Relaxed structures from a DFT study of Ru at the Σ7 (321)[-111] symmetric tilt grain boundary in bcc Mo

They can include metastable forms and reference structures, such as a clean host or a free molecule. Learned potentials proposed many of the starting structures, and made any amorphous part.

A periodic cell (Mo149Ru), relaxed in r2SCAN with the first 20 atoms held:
150
Lattice="7.2764 6.8065 0 -6.3669 6.8065 0 0 0 25.7458" pbc="T T T"
Mo -0.894 1.156 0.536
Mo -4.533 7.961 0.536
Mo -1.804 7.962 0.536
Mo 0.925 7.962 0.536
Mo 3.654 7.962 0.536
Mo -1.869 3.673 0.943
Mo 0.859 3.672 0.943
Mo 3.588 3.673 0.943
Mo -0.05 10.479 0.943
Mo 2.678 10.479 0.943
Mo 0.036 1.312 23.963
Mo -3.602 8.119 23.963
Mo -0.873 8.119 23.963
Mo 1.855 8.119 23.963
Mo 4.584 8.119 23.963
Mo -2.767 5.698 24.999
Mo -0.039 5.698 24.999
Mo 2.69 5.698 24.999
Mo 5.419 5.698 24.999
Mo 1.78 12.504 24.999
Mo -5.473 5.995 2.046
Mo -2.744 5.995 2.045
Mo -0.015 5.995 2.046
Mo 2.714 5.995 2.045
Mo 5.442 5.995 2.046
Mo -0.019 1.681 2.901
Mo -3.657 8.487 2.9
Mo -0.928 8.487 2.9
Mo 1.8 8.487 2.901
Mo 4.529 8.487 2.901
Mo -3.647 4.066 3.64
Mo -0.919 4.066 3.638
Mo 1.81 4.066 3.641
Mo -1.827 10.872 3.639
Mo 0.901 10.872 3.641
Mo -4.577 6.498 4.542
Mo -1.847 6.498 4.542
Mo 0.882 6.498 4.542
Mo 3.61 6.499 4.544
Mo 6.338 6.498 4.543
Mo -1.847 2.132 5.378
Mo 0.883 2.131 5.376
Mo -2.754 8.938 5.377
Mo -0.025 8.938 5.379
Mo 2.702 8.938 5.379
Mo -2.747 4.549 6.197
Mo -0.015 4.55 6.201
Mo 2.714 4.549 6.195
Mo -0.928 11.355 6.199
Mo 1.799 11.355 6.199
Mo -0.023 0.183 7.056
Mo -3.659 6.989 7.054
Mo -0.928 6.99 7.055
Mo 1.8 6.989 7.061
Mo 4.526 6.989 7.06
Mo -0.932 2.609 7.92
Mo 1.797 2.609 7.918
Mo -1.837 9.415 7.924
Mo 0.89 9.414 7.927
Mo 3.614 9.414 7.926
Mo -4.567 5.024 8.707
Mo -1.833 5.022 8.706
Mo 0.896 5.018 8.704
Mo 3.619 5.021 8.722
Mo -0.022 11.827 8.717
Mo -5.468 7.483 9.565
Mo -2.734 7.486 9.562
Mo -0.001 7.48 9.577
Mo 2.718 7.472 9.583
Mo 5.443 7.481 9.577
Mo -2.735 3.066 10.516
Mo -0.011 3.065 10.518
Mo 2.716 3.065 10.511
Mo -0.917 9.867 10.536
Mo 1.818 9.863 10.542
Mo -3.677 5.471 11.097
Mo -0.945 5.469 11.103
Mo 1.787 5.458 11.147
Mo 4.487 5.459 11.134
Mo 0.862 12.274 11.111
Mo -0.875 1.118 12.118
Mo -4.525 7.917 12.104
Mo -1.795 7.916 12.123
Mo 0.953 7.899 12.131
Mo 3.694 7.918 12.148
Mo -2.763 5.689 13.418
Mo -0.052 5.684 13.424
Ru 2.69 5.733 13.445
Mo 5.452 5.704 13.424
Mo 1.815 12.499 13.417
Mo -2.648 9.995 13.691
Mo -1.753 3.172 13.796
Mo 0.988 3.2 13.772
Mo 0.054 9.969 13.768
Mo 2.785 9.961 13.792
Mo -1.799 7.648 14.912
Mo 0.941 7.637 14.904
Mo -4.52 7.671 14.902
Mo 3.669 7.656 14.902
Mo 6.394 7.66 14.911
Mo 4.551 5.15 15.742
Mo -3.618 5.143 15.77
Mo -0.89 5.143 15.77
Mo 1.831 5.138 15.757
Mo 0.927 11.952 15.758
Mo 0.01 2.76 16.504
Mo 2.736 2.774 16.491
Mo -0.901 9.567 16.481
Mo 1.829 9.563 16.495
Mo 4.558 9.57 16.515
Mo -5.426 7.128 17.402
Mo -2.701 7.13 17.404
Mo 0.029 7.125 17.4
Mo 2.753 7.121 17.398
Mo 5.485 7.125 17.4
Mo -1.798 4.681 18.242
Mo 3.66 4.682 18.233
Mo 0.018 11.49 18.23
Mo 2.748 11.492 18.243
Mo 0.929 4.678 18.252
Mo -0.897 2.257 19.061
Mo 1.834 2.259 19.059
Mo -1.805 9.067 19.053
Mo 0.921 9.067 19.054
Mo 3.65 9.064 19.056
Mo -3.622 6.621 19.917
Mo -0.894 6.623 19.919
Mo 1.836 6.621 19.916
Mo 4.564 6.619 19.916
Mo 0.925 13.427 19.916
Mo -2.712 4.188 20.788
Mo 0.018 4.188 20.784
Mo 2.748 4.188 20.787
Mo -0.892 10.994 20.785
Mo 1.834 10.994 20.783
Mo 0.918 1.776 21.571
Mo -2.721 8.584 21.57
Mo 0.007 8.582 21.568
Mo 2.736 8.582 21.57
Mo 5.465 8.582 21.569
Mo -4.545 6.11 22.432
Mo -1.816 6.109 22.431
Mo 0.913 6.11 22.433
Mo 3.641 6.109 22.431
Mo 6.37 6.109 22.431
Mo -0.916 3.73 23.404
Mo 1.812 3.73 23.4
Mo -1.826 10.535 23.402
Mo 0.902 10.536 23.402
Mo 3.631 10.536 23.401

A periodic cell (Mo149Ru), relaxed in r2SCAN with the first 20 atoms held:
150
Lattice="7.2764 6.8065 0 -6.3669 6.8065 0 0 0 25.7458" pbc="T T T"
Mo -0.894 1.156 0.536
Mo -4.533 7.961 0.536
Mo -1.804 7.962 0.536
Mo 0.925 7.962 0.536
Mo 3.654 7.962 0.536
Mo -1.869 3.673 0.943
Mo 0.859 3.672 0.943
Mo 3.588 3.673 0.943
Mo -0.05 10.479 0.943
Mo 2.678 10.479 0.943
Mo 0.036 1.312 23.963
Mo -3.602 8.119 23.963
Mo -0.873 8.119 23.963
Mo 1.855 8.119 23.963
Mo 4.584 8.119 23.963
Mo -2.767 5.698 24.999
Mo -0.039 5.698 24.999
Mo 2.69 5.698 24.999
Mo 5.419 5.698 24.999
Mo 1.78 12.504 24.999
Mo -5.475 6.01 2.047
Mo -2.747 6.011 2.047
Mo -0.018 6.011 2.046
Mo 2.712 6.011 2.044
Mo 5.439 6.011 2.047
Mo -0.023 1.707 2.898
Mo -3.66 8.512 2.896
Mo -0.932 8.515 2.897
Mo 1.796 8.514 2.899
Mo 4.525 8.514 2.897
Mo -3.652 4.094 3.641
Mo -0.922 4.095 3.638
Mo 1.808 4.093 3.639
Mo -1.829 10.901 3.638
Mo 0.899 10.902 3.639
Mo -4.581 6.536 4.541
Mo -1.851 6.535 4.54
Mo 0.878 6.538 4.539
Mo 3.606 6.537 4.539
Mo 6.334 6.537 4.541
Mo -1.85 2.175 5.377
Mo 0.881 2.176 5.374
Mo -2.758 8.982 5.377
Mo -0.031 8.985 5.379
Mo 2.698 8.985 5.379
Mo -2.752 4.603 6.191
Mo -0.021 4.596 6.191
Mo 2.708 4.597 6.185
Mo -0.929 11.404 6.194
Mo 1.791 11.408 6.204
Mo -0.026 0.238 7.058
Mo -3.662 7.048 7.055
Mo 4.522 7.043 7.057
Mo -0.934 7.051 7.054
Mo 1.792 7.05 7.052
Mo -0.932 2.677 7.914
Mo 1.792 2.669 7.926
Mo -1.844 9.487 7.934
Mo 0.885 9.48 7.94
Mo 3.614 9.475 7.929
Mo -4.567 5.084 8.703
Mo -1.831 5.08 8.69
Mo 0.894 5.084 8.687
Mo 3.602 5.07 8.671
Mo -0.04 11.894 8.718
Mo -5.465 7.566 9.569
Mo -2.736 7.575 9.569
Mo -0.018 7.565 9.57
Mo 2.725 7.55 9.567
Mo 5.451 7.564 9.576
Mo -2.734 3.116 10.543
Mo 0.006 3.121 10.553
Mo 2.747 3.156 10.566
Mo 1.812 9.934 10.556
Mo -0.913 9.951 10.603
Ru 4.499 5.608 11.027
Mo -3.667 5.546 11.075
Mo -0.966 5.537 11.07
Mo 1.753 5.556 11.056
Mo 0.882 12.357 11.081
Mo -0.888 1.117 12.129
Mo -4.511 7.932 12.13
Mo -1.78 7.942 12.138
Mo 0.953 7.92 12.13
Mo 3.656 7.949 12.135
Mo 5.457 5.538 13.342
Mo 2.756 5.603 13.348
Mo -2.743 5.624 13.395
Mo 0.008 5.612 13.378
Mo 1.813 12.424 13.392
Mo -1.767 3.116 13.829
Mo 0.959 3.105 13.835
Mo 0.05 9.915 13.846
Mo 2.793 9.913 13.841
Mo -2.686 9.897 13.854
Mo -4.531 7.574 14.915
Mo -1.791 7.571 14.917
Mo 0.943 7.565 14.906
Mo 3.669 7.561 14.896
Mo 6.381 7.558 14.894
Mo 1.844 5.087 15.746
Mo 4.577 5.087 15.734
Mo -3.614 5.089 15.764
Mo -0.885 5.088 15.758
Mo 0.934 11.894 15.761
Mo 0.013 2.7 16.505
Mo 2.744 2.7 16.511
Mo -0.891 9.502 16.51
Mo 1.838 9.501 16.507
Mo 4.565 9.503 16.504
Mo -5.429 7.073 17.404
Mo -2.697 7.073 17.408
Mo 0.036 7.068 17.405
Mo 2.765 7.067 17.397
Mo 5.489 7.07 17.397
Mo -1.788 4.632 18.241
Mo 0.939 4.633 18.239
Mo 3.667 4.633 18.239
Mo 0.026 11.439 18.237
Mo 2.758 11.438 18.241
Mo -0.892 2.216 19.058
Mo 1.836 2.216 19.06
Mo -1.8 9.023 19.062
Mo 0.93 9.022 19.059
Mo 3.657 9.021 19.059
Mo -3.618 6.584 19.919
Mo -0.888 6.583 19.919
Mo 1.841 6.583 19.918
Mo 4.569 6.583 19.917
Mo 0.929 13.389 19.918
Mo -2.708 4.159 20.789
Mo 0.021 4.159 20.789
Mo 2.75 4.159 20.787
Mo -0.888 10.965 20.789
Mo 1.839 10.965 20.788
Mo 0.92 1.751 21.57
Mo -2.718 8.557 21.57
Mo 0.011 8.556 21.57
Mo 2.74 8.556 21.57
Mo 5.468 8.556 21.569
Mo -4.544 6.092 22.435
Mo -1.815 6.093 22.435
Mo 0.915 6.093 22.435
Mo 3.642 6.092 22.435
Mo 6.371 6.093 22.435
Mo -0.914 3.721 23.406
Mo 1.815 3.721 23.407
Mo -1.823 10.527 23.404
Mo 0.906 10.528 23.407
Mo 3.634 10.527 23.406

A periodic cell (Mo149Ru), relaxed in r2SCAN with the first 20 atoms held:
150
Lattice="7.2764 6.8065 0 -6.3669 6.8065 0 0 0 25.7458" pbc="T T T"
Mo -0.894 1.156 0.536
Mo -4.533 7.961 0.536
Mo -1.804 7.962 0.536
Mo 0.925 7.962 0.536
Mo 3.654 7.962 0.536
Mo -1.869 3.673 0.943
Mo 0.859 3.672 0.943
Mo 3.588 3.673 0.943
Mo -0.05 10.479 0.943
Mo 2.678 10.479 0.943
Mo 0.036 1.312 23.963
Mo -3.602 8.119 23.963
Mo -0.873 8.119 23.963
Mo 1.855 8.119 23.963
Mo 4.584 8.119 23.963
Mo -2.767 5.698 24.999
Mo -0.039 5.698 24.999
Mo 2.69 5.698 24.999
Mo 5.419 5.698 24.999
Mo 1.78 12.504 24.999
Mo -5.471 5.999 2.047
Mo -2.743 5.999 2.046
Mo -0.014 5.998 2.045
Mo 2.714 5.999 2.046
Mo 5.443 5.998 2.046
Mo -0.018 1.687 2.9
Mo -3.656 8.493 2.899
Mo -0.927 8.493 2.9
Mo 1.801 8.493 2.9
Mo 4.53 8.493 2.9
Mo -3.645 4.072 3.638
Mo -0.916 4.073 3.639
Mo 1.813 4.072 3.64
Mo -1.826 10.878 3.64
Mo 0.902 10.879 3.64
Mo -4.573 6.507 4.542
Mo -1.844 6.508 4.541
Mo 0.883 6.508 4.543
Mo 3.611 6.508 4.544
Mo 6.34 6.508 4.54
Mo -1.843 2.143 5.377
Mo 0.886 2.143 5.376
Mo -2.751 8.949 5.378
Mo -0.024 8.949 5.379
Mo 2.704 8.949 5.378
Mo -2.741 4.561 6.196
Mo -0.012 4.561 6.197
Mo 2.714 4.561 6.196
Mo -0.923 11.368 6.196
Mo 1.805 11.368 6.194
Mo -0.016 0.197 7.054
Mo -3.656 7.004 7.051
Mo -0.926 7.004 7.062
Mo 1.799 7.005 7.062
Mo 4.529 7.005 7.053
Mo -0.925 2.625 7.921
Mo 1.806 2.622 7.926
Mo -1.835 9.431 7.931
Mo 0.891 9.43 7.929
Mo 3.62 9.431 7.922
Mo -4.556 5.036 8.701
Mo -1.826 5.038 8.706
Mo 0.903 5.031 8.714
Mo 3.628 5.032 8.706
Mo -0.009 11.85 8.699
Mo -5.458 7.508 9.574
Mo -2.736 7.507 9.567
Mo -0.015 7.502 9.584
Mo 2.722 7.498 9.572
Mo 5.452 7.503 9.565
Mo -2.729 3.077 10.527
Mo 0.005 3.067 10.529
Mo -0.902 9.891 10.537
Mo 1.82 9.883 10.538
Mo 2.745 3.057 10.558
Mo -3.671 5.499 11.09
Mo -0.953 5.467 11.095
Mo 1.778 5.479 11.102
Mo 4.51 5.475 11.096
Mo 0.876 12.295 11.088
Mo -0.882 1.11 12.124
Mo -4.528 7.904 12.135
Ru -1.751 7.927 12.096
Mo 0.961 7.922 12.13
Mo 3.674 7.92 12.125
Mo -2.776 5.664 13.415
Mo -0.034 5.721 13.407
Mo 2.708 5.682 13.418
Mo 5.443 5.663 13.409
Mo 1.792 12.465 13.409
Mo -1.764 3.173 13.798
Mo 0.966 3.157 13.781
Mo 0.051 9.941 13.769
Mo -2.702 9.958 13.778
Mo 2.778 9.953 13.801
Mo -1.814 7.651 14.848
Mo -4.542 7.629 14.918
Mo 0.938 7.634 14.923
Mo 3.662 7.633 14.916
Mo 6.379 7.633 14.915
Mo -3.618 5.137 15.759
Mo -0.898 5.136 15.758
Mo 1.828 5.13 15.762
Mo 4.561 5.122 15.76
Mo 0.923 11.934 15.77
Mo 0.005 2.747 16.503
Mo 2.733 2.742 16.491
Mo -0.91 9.544 16.492
Mo 1.823 9.553 16.505
Mo 4.554 9.554 16.506
Mo -5.435 7.111 17.408
Mo -2.71 7.114 17.405
Mo 0.01 7.115 17.395
Mo 2.754 7.11 17.407
Mo 5.482 7.112 17.407
Mo -1.801 4.67 18.238
Mo 0.928 4.67 18.24
Mo 3.658 4.669 18.237
Mo 0.017 11.474 18.242
Mo 2.746 11.475 18.245
Mo -0.9 2.249 19.059
Mo 1.828 2.251 19.06
Mo -1.811 9.055 19.055
Mo 0.918 9.054 19.058
Mo 3.648 9.055 19.059
Mo -3.624 6.612 19.916
Mo -0.897 6.612 19.918
Mo 1.831 6.611 19.915
Mo 4.561 6.61 19.92
Mo 0.923 13.417 19.92
Mo -2.714 4.181 20.788
Mo 0.015 4.182 20.787
Mo 2.743 4.18 20.786
Mo -0.895 10.986 20.787
Mo 1.835 10.987 20.785
Mo 0.916 1.77 21.569
Mo -2.723 8.575 21.57
Mo 0.005 8.576 21.569
Mo 2.734 8.576 21.57
Mo 5.464 8.576 21.571
Mo -4.547 6.104 22.434
Mo -1.818 6.106 22.432
Mo 0.911 6.105 22.433
Mo 3.639 6.105 22.433
Mo 6.368 6.105 22.434
Mo -0.917 3.727 23.403
Mo 1.811 3.727 23.404
Mo -1.827 10.534 23.403
Mo 0.901 10.534 23.405
Mo 3.63 10.534 23.403

A periodic cell (Mo149Ru), relaxed in r2SCAN with the first 20 atoms held:
150
Lattice="7.2764 6.8065 0 -6.3669 6.8065 0 0 0 25.7458" pbc="T T T"
Mo -0.894 1.156 0.536
Mo -4.533 7.961 0.536
Mo -1.804 7.962 0.536
Mo 0.925 7.962 0.536
Mo 3.654 7.962 0.536
Mo -1.869 3.673 0.943
Mo 0.859 3.672 0.943
Mo 3.588 3.673 0.943
Mo -0.05 10.479 0.943
Mo 2.678 10.479 0.943
Mo 0.036 1.312 23.963
Mo -3.602 8.119 23.963
Mo -0.873 8.119 23.963
Mo 1.855 8.119 23.963
Mo 4.584 8.119 23.963
Mo -2.767 5.698 24.999
Mo -0.039 5.698 24.999
Mo 2.69 5.698 24.999
Mo 5.419 5.698 24.999
Mo 1.78 12.504 24.999
Mo -5.475 5.995 2.046
Mo -2.746 5.995 2.045
Mo -0.018 5.996 2.046
Mo 2.71 5.996 2.046
Mo 5.438 5.995 2.046
Mo -0.022 1.682 2.899
Mo -3.66 8.488 2.9
Mo -0.931 8.488 2.9
Mo 1.797 8.488 2.9
Mo 4.525 8.488 2.9
Mo -3.651 4.067 3.639
Mo -0.922 4.067 3.639
Mo 1.806 4.066 3.639
Mo -1.832 10.873 3.64
Mo 0.896 10.873 3.638
Mo -4.581 6.5 4.54
Mo -1.852 6.5 4.543
Mo 0.876 6.5 4.543
Mo 3.604 6.5 4.542
Mo 6.333 6.499 4.541
Mo -1.852 2.133 5.376
Mo 0.878 2.133 5.377
Mo -2.76 8.94 5.378
Mo -0.032 8.94 5.378
Mo 2.695 8.94 5.378
Mo -2.751 4.552 6.197
Mo -0.024 4.551 6.198
Mo 2.704 4.551 6.197
Mo -0.934 11.356 6.197
Mo 1.796 11.357 6.197
Mo -0.028 0.184 7.051
Mo -3.664 6.99 7.055
Mo -0.935 6.992 7.059
Mo 1.789 6.992 7.06
Mo 4.518 6.992 7.055
Mo -0.94 2.612 7.92
Mo 1.79 2.61 7.919
Mo -1.849 9.416 7.924
Mo 0.877 9.416 7.928
Mo 3.607 9.418 7.922
Mo -4.572 5.022 8.703
Mo -1.841 5.024 8.713
Mo 0.886 5.024 8.713
Mo 3.611 5.02 8.712
Mo -0.03 11.828 8.705
Mo -5.478 7.48 9.558
Mo -2.746 7.485 9.568
Mo -0.025 7.483 9.586
Mo 2.709 7.483 9.571
Mo 5.436 7.487 9.564
Mo -2.744 3.061 10.525
Mo -0.02 3.062 10.516
Mo 2.711 3.052 10.525
Mo 1.803 9.875 10.527
Mo -0.931 9.861 10.552
Mo -3.68 5.473 11.107
Mo -0.957 5.46 11.125
Mo 1.76 5.457 11.126
Mo 4.485 5.461 11.105
Mo 0.856 12.276 11.092
Mo -0.901 1.099 12.115
Mo -4.546 7.902 12.096
Mo 0.941 7.918 12.121
Mo 3.659 7.913 12.118
Mo -1.818 7.915 12.188
Mo -2.777 5.688 13.424
Mo 2.694 5.711 13.441
Mo 5.437 5.666 13.413
Mo 1.789 12.471 13.413
Mo -0.05 5.746 13.454
Mo -2.691 9.977 13.672
Mo -1.766 3.184 13.766
Mo 0.971 3.182 13.765
Mo 0.023 9.935 13.825
Mo 2.781 9.966 13.799
Mo -4.528 7.648 14.875
Mo 6.387 7.648 14.902
Mo 0.953 7.661 14.927
Mo 3.677 7.655 14.916
Ru -1.755 7.627 14.958
Mo -0.892 5.125 15.771
Mo 1.839 5.14 15.77
Mo 4.568 5.135 15.768
Mo -3.608 5.152 15.77
Mo 0.934 11.955 15.768
Mo 0.024 2.744 16.495
Mo 2.767 2.733 16.466
Mo -0.893 9.583 16.499
Mo 1.837 9.567 16.509
Mo 4.563 9.566 16.506
Mo -5.42 7.132 17.392
Mo -2.704 7.124 17.415
Mo 0.021 7.128 17.395
Mo 2.762 7.122 17.409
Mo 5.494 7.124 17.407
Mo -1.79 4.681 18.241
Mo 0.942 4.671 18.229
Mo 3.669 4.678 18.242
Mo 0.03 11.495 18.247
Mo 2.756 11.487 18.241
Mo -1.802 9.064 19.049
Mo -0.89 2.259 19.058
Mo 1.839 2.258 19.056
Mo 0.926 9.063 19.057
Mo 3.658 9.063 19.062
Mo -3.62 6.622 19.921
Mo -0.889 6.618 19.914
Mo 1.835 6.62 19.912
Mo 4.567 6.62 19.92
Mo 0.932 13.427 19.918
Mo -2.708 4.187 20.786
Mo 0.022 4.187 20.785
Mo 2.748 4.186 20.785
Mo -0.888 10.993 20.786
Mo 1.84 10.993 20.789
Mo 0.919 1.775 21.57
Mo -2.718 8.582 21.568
Mo 0.009 8.581 21.569
Mo 2.738 8.581 21.571
Mo 5.469 8.582 21.57
Mo -4.542 6.109 22.432
Mo -1.814 6.109 22.432
Mo 0.914 6.109 22.431
Mo 3.641 6.109 22.431
Mo 6.371 6.109 22.434
Mo -0.916 3.73 23.401
Mo 1.814 3.729 23.402
Mo -1.826 10.536 23.402
Mo 0.903 10.536 23.402
Mo 3.632 10.536 23.404

A periodic cell (Mo149Ru), relaxed in r2SCAN with the first 20 atoms held:
150
Lattice="7.2764 6.8065 0 -6.3669 6.8065 0 0 0 25.7458" pbc="T T T"
Mo -0.894 1.156 0.536
Mo -4.533 7.961 0.536
Mo -1.804 7.962 0.536
Mo 0.925 7.962 0.536
Mo 3.654 7.962 0.536
Mo -1.869 3.673 0.943
Mo 0.859 3.672 0.943
Mo 3.588 3.673 0.943
Mo -0.05 10.479 0.943
Mo 2.678 10.479 0.943
Mo 0.036 1.312 23.963
Mo -3.602 8.119 23.963
Mo -0.873 8.119 23.963
Mo 1.855 8.119 23.963
Mo 4.584 8.119 23.963
Mo -2.767 5.698 24.999
Mo -0.039 5.698 24.999
Mo 2.69 5.698 24.999
Mo 5.419 5.698 24.999
Mo 1.78 12.504 24.999
Mo -5.474 6.007 2.045
Mo -2.745 6.007 2.045
Mo -0.017 6.006 2.045
Mo 2.712 6.007 2.045
Mo 5.441 6.007 2.045
Mo -0.021 1.7 2.897
Mo -3.659 8.507 2.897
Mo -0.931 8.507 2.897
Mo 1.797 8.507 2.897
Mo 4.527 8.507 2.897
Mo -3.648 4.087 3.637
Mo -0.92 4.087 3.638
Mo 1.808 4.087 3.638
Mo -1.83 10.893 3.638
Mo 0.899 10.894 3.638
Mo -4.577 6.527 4.539
Mo -1.849 6.527 4.54
Mo 0.878 6.527 4.539
Mo 3.607 6.527 4.538
Mo 6.337 6.527 4.538
Mo -1.848 2.165 5.375
Mo 0.882 2.165 5.375
Mo -2.758 8.971 5.376
Mo -0.029 8.972 5.376
Mo 2.7 8.972 5.375
Mo -2.747 4.586 6.193
Mo -0.02 4.585 6.194
Mo 2.709 4.586 6.191
Mo -0.928 11.393 6.191
Mo 1.802 11.392 6.191
Mo 4.525 7.032 7.049
Mo -0.021 0.228 7.051
Mo -3.659 7.032 7.054
Mo -0.934 7.033 7.053
Mo 1.793 7.033 7.051
Mo -0.933 2.655 7.923
Mo 1.795 2.655 7.926
Mo -1.846 9.462 7.926
Mo 0.883 9.463 7.922
Mo 3.614 9.461 7.923
Mo -4.561 5.066 8.698
Mo -1.836 5.065 8.7
Mo 0.891 5.064 8.696
Mo 3.618 5.066 8.691
Mo -0.013 11.872 8.691
Mo -5.466 7.542 9.569
Mo -2.739 7.542 9.578
Mo -0.02 7.542 9.572
Mo 2.711 7.545 9.56
Mo 5.446 7.542 9.563
Mo -2.732 3.099 10.546
Mo -0.008 3.108 10.546
Mo -0.907 9.924 10.533
Mo 1.821 9.909 10.546
Mo 2.727 3.112 10.556
Mo -3.682 5.525 11.086
Mo -0.958 5.524 11.084
Mo 1.77 5.531 11.082
Mo 4.5 5.539 11.061
Mo 0.864 12.332 11.074
Mo -0.882 1.108 12.136
Mo -4.531 7.924 12.136
Mo 0.927 7.93 12.132
Mo 3.662 7.901 12.136
Mo -1.807 7.964 12.163
Mo -2.74 5.647 13.402
Mo -0.017 5.632 13.4
Mo 2.706 5.59 13.393
Mo 5.424 5.56 13.383
Mo 1.792 12.428 13.392
Mo -1.771 3.115 13.822
Mo 0.921 3.126 13.826
Mo 0.075 9.904 13.838
Mo 2.772 9.934 13.82
Ru -2.706 9.886 13.886
Mo -4.525 7.601 14.899
Mo -1.792 7.571 14.928
Mo 0.934 7.587 14.917
Mo 3.649 7.573 14.902
Mo 6.376 7.575 14.9
Mo -3.625 5.098 15.761
Mo -0.894 5.091 15.767
Mo 1.831 5.103 15.77
Mo 4.56 5.103 15.764
Mo 0.927 11.906 15.759
Mo 0.012 2.71 16.5
Mo 2.743 2.713 16.507
Mo -0.9 9.517 16.503
Mo 1.829 9.516 16.51
Mo 4.555 9.513 16.505
Mo -5.43 7.086 17.402
Mo -2.704 7.082 17.404
Mo 0.027 7.081 17.412
Mo 2.758 7.081 17.407
Mo 5.485 7.088 17.405
Mo -1.797 4.64 18.243
Mo 0.936 4.639 18.243
Mo 3.661 4.643 18.243
Mo 0.021 11.451 18.237
Mo 2.752 11.45 18.243
Mo -0.896 2.225 19.059
Mo 1.83 2.224 19.066
Mo -1.806 9.033 19.058
Mo 0.92 9.033 19.059
Mo 3.652 9.033 19.063
Mo -3.622 6.591 19.919
Mo -0.893 6.589 19.921
Mo 1.835 6.591 19.923
Mo 4.565 6.591 19.919
Mo 0.926 13.398 19.921
Mo -2.712 4.164 20.79
Mo 0.015 4.165 20.792
Mo 2.746 4.165 20.789
Mo -0.893 10.971 20.79
Mo 1.835 10.972 20.787
Mo 0.918 1.755 21.569
Mo -2.721 8.561 21.573
Mo 0.008 8.563 21.571
Mo 2.736 8.562 21.57
Mo 5.465 8.562 21.571
Mo -4.545 6.096 22.436
Mo -1.818 6.097 22.436
Mo 0.912 6.096 22.436
Mo 3.641 6.097 22.436
Mo 6.37 6.097 22.434
Mo -0.914 3.722 23.404
Mo 1.814 3.723 23.406
Mo -1.825 10.53 23.405
Mo 0.903 10.53 23.406
Mo 3.632 10.529 23.405
